Relaxed structures from a DFT study of CH2CHCC adsorbed on Mo(111)

They can include metastable forms and reference structures, such as a clean host or a free molecule. Learned potentials proposed many of the starting structures, and made any amorphous part.

A slab (C4H3Mo84), relaxed in rev-vdW-DF2 with the first 42 atoms held:
91
Lattice="11.7814 0 0 -5.8907 10.203 0 0 0 25" pbc="T T F"
Mo 9.257 0.486 6
Mo 1.683 1.943 6
Mo 5.891 3.401 6
Mo -1.683 4.859 6
Mo 2.525 6.316 6
Mo 6.732 7.774 6
Mo -0.841 9.231 6
Mo 6.732 0.972 6.909
Mo -0.841 2.429 6.909
Mo 3.366 3.887 6.909
Mo 7.574 5.344 6.909
Mo 0 6.802 6.909
Mo 4.208 8.26 6.909
Mo -3.366 9.717 6.909
Mo 0 0 7.818
Mo 4.208 1.458 7.818
Mo 8.415 2.915 7.818
Mo 0.842 4.373 7.818
Mo 5.049 5.83 7.818
Mo -2.525 7.288 7.818
Mo 1.683 8.745 7.818
Mo 9.257 0.486 8.727
Mo 1.683 1.943 8.727
Mo 5.891 3.401 8.727
Mo -1.683 4.859 8.727
Mo 2.525 6.316 8.727
Mo 6.732 7.774 8.727
Mo -0.841 9.231 8.727
Mo 6.732 0.972 9.636
Mo -0.841 2.429 9.636
Mo 3.366 3.887 9.636
Mo 7.574 5.344 9.636
Mo 0 6.802 9.636
Mo 4.208 8.26 9.636
Mo -3.366 9.717 9.636
Mo 0 0 10.545
Mo 4.208 1.458 10.545
Mo 8.415 2.915 10.545
Mo 0.842 4.373 10.545
Mo 5.049 5.83 10.545
Mo -2.525 7.288 10.545
Mo 1.683 8.745 10.545
Mo 9.258 0.487 11.469
Mo 1.681 1.94 11.463
Mo 5.885 3.404 11.453
Mo -1.681 4.856 11.465
Mo 2.525 6.308 11.472
Mo 6.732 7.785 11.468
Mo -0.843 9.222 11.463
Mo 6.733 0.963 12.396
Mo -0.845 2.424 12.388
Mo 3.364 3.88 12.405
Mo 7.57 5.35 12.386
Mo 0.003 6.793 12.395
Mo 4.207 8.251 12.403
Mo -3.362 9.707 12.385
Mo 0.013 0.013 13.311
Mo 4.211 1.447 13.259
Mo 8.384 2.917 13.282
Mo 0.84 4.357 13.309
Mo 5.044 5.829 13.293
Mo -2.534 7.292 13.299
Mo 1.681 8.736 13.301
Mo 1.727 1.915 14.223
Mo 5.882 3.39 14.236
Mo -1.684 4.881 14.25
Mo 9.256 0.453 14.26
Mo 2.517 6.305 14.28
Mo 6.717 7.789 14.289
Mo -0.828 9.224 14.251
Mo 6.72 0.957 15.019
Mo -0.981 2.47 15.033
Mo 7.567 5.343 15.006
Mo -0.002 6.812 15.032
Mo 4.2 8.248 15.036
Mo 3.417 3.932 15.077
Mo -3.302 9.658 15.095
Mo 0.002 0.079 15.778
Mo 4.146 1.445 15.804
Mo 8.341 2.937 15.757
Mo 0.887 4.287 15.812
Mo 5.064 5.852 15.764
Mo -2.52 7.217 15.771
Mo 1.682 8.73 15.756
C 0.751 2.101 16.186
C 2.015 2.612 16.656
C 2.87 0.412 17.444
H -4.045 10.165 17.381
C 2.886 1.873 17.536
H -2.418 10.057 18.17
H 3.491 2.393 18.286

A slab (C4H3Mo84), relaxed in rev-vdW-DF2 with the first 42 atoms held:
91
Lattice="11.7814 0 0 -5.8907 10.203 0 0 0 25" pbc="T T F"
Mo 9.257 0.486 6
Mo 1.683 1.943 6
Mo 5.891 3.401 6
Mo -1.683 4.859 6
Mo 2.525 6.316 6
Mo 6.732 7.774 6
Mo -0.841 9.231 6
Mo 6.732 0.972 6.909
Mo -0.841 2.429 6.909
Mo 3.366 3.887 6.909
Mo 7.574 5.344 6.909
Mo 0 6.802 6.909
Mo 4.208 8.26 6.909
Mo -3.366 9.717 6.909
Mo 0 0 7.818
Mo 4.208 1.458 7.818
Mo 8.415 2.915 7.818
Mo 0.842 4.373 7.818
Mo 5.049 5.83 7.818
Mo -2.525 7.288 7.818
Mo 1.683 8.745 7.818
Mo 9.257 0.486 8.727
Mo 1.683 1.943 8.727
Mo 5.891 3.401 8.727
Mo -1.683 4.859 8.727
Mo 2.525 6.316 8.727
Mo 6.732 7.774 8.727
Mo -0.841 9.231 8.727
Mo 6.732 0.972 9.636
Mo -0.841 2.429 9.636
Mo 3.366 3.887 9.636
Mo 7.574 5.344 9.636
Mo 0 6.802 9.636
Mo 4.208 8.26 9.636
Mo -3.366 9.717 9.636
Mo 0 0 10.545
Mo 4.208 1.458 10.545
Mo 8.415 2.915 10.545
Mo 0.842 4.373 10.545
Mo 5.049 5.83 10.545
Mo -2.525 7.288 10.545
Mo 1.683 8.745 10.545
Mo 9.263 0.483 11.468
Mo 1.686 1.945 11.468
Mo 5.882 3.403 11.462
Mo -1.682 4.856 11.46
Mo 2.53 6.309 11.477
Mo 6.726 7.779 11.47
Mo -0.84 9.228 11.457
Mo 6.74 0.961 12.383
Mo -0.84 2.427 12.389
Mo 3.355 3.882 12.379
Mo 7.56 5.344 12.388
Mo -0.001 6.792 12.385
Mo 4.211 8.244 12.409
Mo -3.361 9.72 12.383
Mo -0.001 0.018 13.316
Mo 4.213 1.47 13.298
Mo 8.408 2.911 13.289
Mo 0.856 4.361 13.295
Mo 5.033 5.815 13.319
Mo -2.54 7.282 13.283
Mo 1.699 8.741 13.295
Mo 1.713 1.94 14.24
Mo 5.884 3.383 14.24
Mo -1.708 4.865 14.237
Mo -0.826 9.208 14.233
Mo 9.262 0.453 14.265
Mo 2.497 6.29 14.278
Mo 6.707 7.789 14.277
Mo 6.736 0.948 15.016
Mo 7.543 5.346 15.013
Mo -0.024 6.843 15.01
Mo 4.212 8.224 15.05
Mo -3.329 9.674 15.013
Mo -0.946 2.445 15.059
Mo 3.474 3.885 15.188
Mo 0.075 0.107 15.802
Mo 4.289 1.286 15.781
Mo 8.37 2.922 15.759
Mo 0.703 4.377 15.787
Mo 5.057 5.809 15.823
Mo -2.547 7.272 15.75
Mo 1.687 8.734 15.754
C 0.848 2.105 16.315
C 1.911 2.938 16.703
C 3.233 2.978 17.224
C 3.902 4.3 17.425
H 3.668 2.078 17.742
H 4.887 4.182 17.906
H 3.279 5.05 17.932

A slab (C4H3Mo84), relaxed in rev-vdW-DF2 with the first 42 atoms held:
91
Lattice="11.7814 0 0 -5.8907 10.203 0 0 0 25" pbc="T T F"
Mo 9.257 0.486 6
Mo 1.683 1.943 6
Mo 5.891 3.401 6
Mo -1.683 4.859 6
Mo 2.525 6.316 6
Mo 6.732 7.774 6
Mo -0.841 9.231 6
Mo 6.732 0.972 6.909
Mo -0.841 2.429 6.909
Mo 3.366 3.887 6.909
Mo 7.574 5.344 6.909
Mo 0 6.802 6.909
Mo 4.208 8.26 6.909
Mo -3.366 9.717 6.909
Mo 0 0 7.818
Mo 4.208 1.458 7.818
Mo 8.415 2.915 7.818
Mo 0.842 4.373 7.818
Mo 5.049 5.83 7.818
Mo -2.525 7.288 7.818
Mo 1.683 8.745 7.818
Mo 9.257 0.486 8.727
Mo 1.683 1.943 8.727
Mo 5.891 3.401 8.727
Mo -1.683 4.859 8.727
Mo 2.525 6.316 8.727
Mo 6.732 7.774 8.727
Mo -0.841 9.231 8.727
Mo 6.732 0.972 9.636
Mo -0.841 2.429 9.636
Mo 3.366 3.887 9.636
Mo 7.574 5.344 9.636
Mo 0 6.802 9.636
Mo 4.208 8.26 9.636
Mo -3.366 9.717 9.636
Mo 0 0 10.545
Mo 4.208 1.458 10.545
Mo 8.415 2.915 10.545
Mo 0.842 4.373 10.545
Mo 5.049 5.83 10.545
Mo -2.525 7.288 10.545
Mo 1.683 8.745 10.545
Mo 9.257 0.493 11.458
Mo 1.687 1.944 11.468
Mo 5.888 3.396 11.469
Mo -1.683 4.871 11.469
Mo 2.527 6.306 11.463
Mo 6.731 7.777 11.47
Mo -0.848 9.233 11.456
Mo 6.739 0.971 12.391
Mo -0.841 2.433 12.392
Mo 3.366 3.889 12.406
Mo 7.574 5.342 12.404
Mo 0.01 6.8 12.404
Mo 4.21 8.254 12.387
Mo -3.373 9.708 12.393
Mo 1.689 8.734 13.241
Mo 11.761 0.005 13.287
Mo 4.204 1.434 13.304
Mo 8.408 2.919 13.289
Mo 0.836 4.382 13.295
Mo 5.049 5.821 13.298
Mo -2.524 7.299 13.304
Mo -0.792 9.237 14.211
Mo 9.249 0.464 14.265
Mo 1.694 1.974 14.271
Mo 5.868 3.4 14.286
Mo -1.693 4.876 14.279
Mo 2.525 6.347 14.273
Mo 6.716 7.745 14.279
Mo 6.786 0.998 15.027
Mo -0.847 2.438 15.002
Mo 3.365 3.902 15.035
Mo 7.568 5.335 15.036
Mo 4.214 8.259 15.033
Mo -3.497 9.723 15.046
Mo 0.033 6.757 15.083
Mo 8.422 2.929 15.75
Mo 11.723 0.028 15.765
Mo 4.226 1.364 15.765
Mo 0.82 4.354 15.757
Mo 5.047 5.814 15.756
Mo -2.461 7.328 15.796
Mo 1.75 8.795 15.845
C -1.731 9.378 16.178
C -0.658 8.479 16.576
C 0.22 8.858 17.66
H 1.484 7.095 17.825
C 1.373 8.164 18.047
H 0.022 9.834 18.123
H 2 8.563 18.845

A slab (C4H3Mo84), relaxed in rev-vdW-DF2 with the first 42 atoms held:
91
Lattice="11.7814 0 0 -5.8907 10.203 0 0 0 25" pbc="T T F"
Mo 9.257 0.486 6
Mo 1.683 1.943 6
Mo 5.891 3.401 6
Mo -1.683 4.859 6
Mo 2.525 6.316 6
Mo 6.732 7.774 6
Mo -0.841 9.231 6
Mo 6.732 0.972 6.909
Mo -0.841 2.429 6.909
Mo 3.366 3.887 6.909
Mo 7.574 5.344 6.909
Mo 0 6.802 6.909
Mo 4.208 8.26 6.909
Mo -3.366 9.717 6.909
Mo 0 0 7.818
Mo 4.208 1.458 7.818
Mo 8.415 2.915 7.818
Mo 0.842 4.373 7.818
Mo 5.049 5.83 7.818
Mo -2.525 7.288 7.818
Mo 1.683 8.745 7.818
Mo 9.257 0.486 8.727
Mo 1.683 1.943 8.727
Mo 5.891 3.401 8.727
Mo -1.683 4.859 8.727
Mo 2.525 6.316 8.727
Mo 6.732 7.774 8.727
Mo -0.841 9.231 8.727
Mo 6.732 0.972 9.636
Mo -0.841 2.429 9.636
Mo 3.366 3.887 9.636
Mo 7.574 5.344 9.636
Mo 0 6.802 9.636
Mo 4.208 8.26 9.636
Mo -3.366 9.717 9.636
Mo 0 0 10.545
Mo 4.208 1.458 10.545
Mo 8.415 2.915 10.545
Mo 0.842 4.373 10.545
Mo 5.049 5.83 10.545
Mo -2.525 7.288 10.545
Mo 1.683 8.745 10.545
Mo 9.252 0.489 11.461
Mo 1.677 1.952 11.457
Mo 5.897 3.399 11.466
Mo -1.683 4.852 11.472
Mo 2.525 6.327 11.468
Mo 6.732 7.768 11.462
Mo -0.843 9.231 11.466
Mo 6.728 0.965 12.386
Mo -0.838 2.432 12.383
Mo 3.365 3.892 12.384
Mo 7.579 5.34 12.4
Mo -0.001 6.796 12.405
Mo 4.214 8.262 12.404
Mo -3.367 9.711 12.393
Mo 0.003 0.001 13.258
Mo 4.185 1.456 13.28
Mo 8.429 2.893 13.314
Mo 0.832 4.377 13.302
Mo 5.046 5.835 13.295
Mo -2.526 7.279 13.299
Mo 1.682 8.757 13.309
Mo 9.306 0.485 14.224
Mo 1.688 1.941 14.242
Mo 5.905 3.426 14.252
Mo -1.701 4.844 14.291
Mo 2.512 6.338 14.268
Mo 6.745 7.773 14.254
Mo -0.855 9.198 14.259
Mo 6.593 0.973 15.03
Mo 3.367 3.891 14.999
Mo 7.575 5.349 15.035
Mo -0.008 6.791 15.041
Mo -3.381 9.714 15.02
Mo -0.76 2.454 15.09
Mo 4.239 8.193 15.078
Mo 11.734 0.044 15.806
Mo 4.147 1.477 15.757
Mo 8.383 2.824 15.783
Mo 0.896 4.424 15.77
Mo 5.039 5.804 15.762
Mo -2.54 7.281 15.753
Mo 1.763 8.794 15.818
C 8.334 0.675 16.189
C 3.431 9.936 16.658
C 10.919 1.47 17.449
H 10.132 2.263 17.399
C 10.403 0.102 17.536
H -0.096 1.762 18.176
H 4.888 9.598 18.284
